Relaxed crystal structures

TaTeS (P3m1), relaxed in r2SCAN+rVV10:
{"group": "P3m1", "cell": {"a": 3.526, "c": 6.441}, "sites": [["Ta", "1a", 0, 0, 0], ["S", "1b", "1/3", "2/3", 0.2175], ["Te", "1c", "2/3", "1/3", 0.7036]]}

BaMo6Te3S3 (P-6), relaxed in r2SCAN+rVV10:
{"group": "P-6", "cell": {"a": 9.105, "c": 4.491}, "sites": [["Ba", "1a", 0, 0, 0], ["Mo", "3j", 0.1685, 0.4991, 0], ["Mo", "3k", 0.1637, 0.6648, 0.5], ["Te", "3k", 0.3299, 0.0275, 0.5], ["S", "3j", 0.0188, 0.6608, 0]]}

BaMo6Te3S3 (P-6), relaxed in r2SCAN+rVV10:
{"group": "P-6", "cell": {"a": 8.922, "c": 4.48}, "sites": [["Ba", "1b", 0, 0, 0.5], ["Mo", "3j", 0.4751, 0.6186, 0], ["Mo", "3k", 0.1906, 0.7132, 0.5], ["Te", "3k", 0.6389, 0.5652, 0.5], ["S", "3j", 0.069, 0.7615, 0]]}
